Relaxed crystal structures

SrRh6SiSb3 (P-6m2), relaxed in r2SCAN:
{"group": "P-6m2", "cell": {"a": 7.482, "c": 3.944}, "sites": [["Sr", "1a", 0, 0, 0], ["Rh", "3j", 0.5248, 0.4752, 0], ["Rh", "3k", 0.2111, 0.7889, 0.5], ["Si", "1c", "1/3", "2/3", 0], ["Sb", "3k", 0.8083, 0.1917, 0.5]]}

Sr5Si3 (I4/mcm), relaxed in r2SCAN:
{"group": "I4/mcm", "cell": {"a": 8.094, "c": 15.783}, "sites": [["Sr", "4c", 0, 0, 0], ["Sr", "16l", 0.1809, 0.6809, 0.1399], ["Si", "4a", 0, 0, 0.25], ["Si", "8h", 0.3927, 0.8927, 0]]}

Ba2SrSi (Pnma), relaxed in r2SCAN:
{"group": "Pnma", "cell": {"a": 8.534, "b": 10.815, "c": 7.64}, "sites": [["Sr", "4c", 0.047, 0.25, 0.8639], ["Ba", "8d", 0.1775, 0.0651, 0.3176], ["Si", "4c", 0.8971, 0.25, 0.4793]]}

Ba3Sr3Hg2Si (P-62m), relaxed in r2SCAN:
{"group": "P-62m", "cell": {"a": 9.058, "c": 5.029}, "sites": [["Sr", "3f", 0.2446, 0, 0], ["Ba", "3g", 0.5986, 0, 0.5], ["Si", "1b", 0, 0, 0.5], ["Hg", "2c", "1/3", "2/3", 0]]}

Sr6Hg4Si (P4/mmm), relaxed in r2SCAN:
{"group": "P4/mmm", "cell": {"a": 5.558, "c": 11.664}, "sites": [["Sr", "4i", 0, 0.5, 0.1597], ["Sr", "2e", 0, 0.5, 0.5], ["Si", "1a", 0, 0, 0], ["Hg", "2g", 0, 0, 0.3266], ["Hg", "2h", 0.5, 0.5, 0.3305]]}

Sr5Hg2Si (I4/mcm), relaxed in r2SCAN:
{"group": "I4/mcm", "cell": {"a": 8.186, "c": 16.909}, "sites": [["Sr", "4c", 0, 0, 0], ["Sr", "16l", 0.1783, 0.6783, 0.1517], ["Si", "4a", 0, 0, 0.25], ["Hg", "8h", 0.3773, 0.8773, 0]]}

Ba3SrPb3Si (Imm2), relaxed in r2SCAN:
{"group": "Imm2", "cell": {"a": 9.345, "b": 5.234, "c": 12.437}, "sites": [["Si", "2a", 0, 0, 0.062], ["Pb", "4c", 0.2365, 0, 0.9192], ["Pb", "2b", 0, 0.5, 0.5767], ["Sr", "2b", 0, 0.5, 0.8685], ["Ba", "2a", 0, 0, 0.3546], ["Ba", "4c", 0.2585, 0, 0.6294]]}

Ba3SrSn3Si (Imm2), relaxed in r2SCAN:
{"group": "Imm2", "cell": {"a": 9.091, "b": 5.228, "c": 12.35}, "sites": [["Si", "2a", 0, 0, 0.062], ["Sn", "4c", 0.2379, 0, 0.9258], ["Sn", "2b", 0, 0.5, 0.5723], ["Sr", "2b", 0, 0.5, 0.868], ["Ba", "2a", 0, 0, 0.3545], ["Ba", "4c", 0.2563, 0, 0.6331]]}

Ba3SrSn3Si (Imm2), relaxed in PBEsol:
{"group": "Imm2", "cell": {"a": 8.946, "b": 5.118, "c": 12.239}, "sites": [["Si", "2a", 0, 0, 0.062], ["Sn", "4c", 0.239, 0, 0.9251], ["Sn", "2b", 0, 0.5, 0.5725], ["Sr", "2b", 0, 0.5, 0.8664], ["Ba", "2a", 0, 0, 0.3519], ["Ba", "4c", 0.2583, 0, 0.6342]]}

Ba2Sr2Sn3Si (Imm2), relaxed in PBEsol:
{"group": "Imm2", "cell": {"a": 8.893, "b": 5.062, "c": 12.145}, "sites": [["Si", "2a", 0, 0, 0.062], ["Sn", "4c", 0.2442, 0, 0.9229], ["Sn", "2b", 0, 0.5, 0.5731], ["Ba", "2b", 0, 0.5, 0.8553], ["Ba", "2a", 0, 0, 0.3465], ["Sr", "4c", 0.2593, 0, 0.6251]]}

Ba3SrSn3Si (Pmm2), relaxed in PBEsol:
{"group": "Pmm2", "cell": {"a": 4.49, "b": 5.136, "c": 12.224}, "sites": [["Si", "1a", 0, 0, 0.058], ["Sn", "1c", 0.5, 0, 0.9253], ["Sr", "1d", 0.5, 0.5, 0.1166], ["Ba", "1b", 0, 0.5, 0.8545], ["Sn", "1b", 0, 0.5, 0.5541], ["Sn", "1d", 0.5, 0.5, 0.4031], ["Ba", "1a", 0, 0, 0.3336], ["Ba", "1c", 0.5, 0, 0.6228]]}

SrPb (Cmcm), relaxed in r2SCAN:
{"group": "Cmcm", "cell": {"a": 5.112, "b": 12.251, "c": 4.667}, "sites": [["Sr", "4c", 0, 0.3674, 0.25], ["Pb", "4c", 0, 0.0844, 0.25]]}

BaSr3Pb3Si (Imm2), relaxed in r2SCAN:
{"group": "Imm2", "cell": {"a": 9.175, "b": 5.107, "c": 12.142}, "sites": [["Si", "2a", 0, 0, 0.062], ["Pb", "4c", 0.2387, 0, 0.9141], ["Pb", "2b", 0, 0.5, 0.5794], ["Sr", "2b", 0, 0.5, 0.8612], ["Ba", "2a", 0, 0, 0.3463], ["Sr", "4c", 0.2582, 0, 0.6217]]}

Ba3SrSn3Si (Amm2), relaxed in r2SCAN:
{"group": "Amm2", "cell": {"a": 9.084, "b": 5.23, "c": 12.405}, "sites": [["Si", "2a", 0, 0, 0.064], ["Sn", "4c", 0.2335, 0, 0.9238], ["Sn", "2b", 0.5, 0, 0.0657], ["Sr", "2a", 0, 0, 0.3606], ["Ba", "2b", 0.5, 0, 0.3587], ["Ba", "4c", 0.2376, 0, 0.6311]]}

Ba3SrSn3Si (Cm), relaxed in PBEsol:
{"group": "Cm", "cell": {"a": 10.28, "b": 8.94, "c": 6.635, "beta": 112.84}, "sites": [["Si", "2a", 0.031, 0, 0.124], ["Sn", "2a", 0.5394, 0, 0.1485], ["Sn", "4b", 0.9633, 0.2396, 0.8512], ["Ba", "4b", 0.3183, 0.2492, 0.2688], ["Ba", "2a", 0.1784, 0, 0.6993], ["Sr", "2a", 0.6841, 0, 0.7387]]}

Ba3SrSn3Si (C2/m), relaxed in r2SCAN:
{"group": "I2/m", "cell": {"a": 18.181, "b": 5.225, "c": 12.346, "beta": 89.86}, "sites": [["Si", "4i", 0.0525, 0, 0.0631], ["Sn", "4i", 0.1742, 0, 0.9298], ["Sn", "4i", 0.3075, 0, 0.0717], ["Sn", "4i", 0.4369, 0, 0.9234], ["Sr", "4i", 0.5567, 0, 0.371], ["Ba", "4i", 0.6782, 0, 0.6356], ["Ba", "4i", 0.8084, 0, 0.3627], ["Ba", "4i", 0.937, 0, 0.644]]}

Ba3SrSn3Si (Pmn21), relaxed in r2SCAN:
{"group": "Pmn2_1", "cell": {"a": 9.045, "b": 6.643, "c": 9.722}, "sites": [["Si", "2a", 0, 0.3626, 0.031], ["Sn", "2a", 0, 0.6227, 0.5343], ["Sn", "4b", 0.2378, 0.129, 0.9656], ["Ba", "2a", 0, 0.8403, 0.178], ["Sr", "2a", 0, 0.1295, 0.6834], ["Ba", "4b", 0.2508, 0.6372, 0.8149]]}
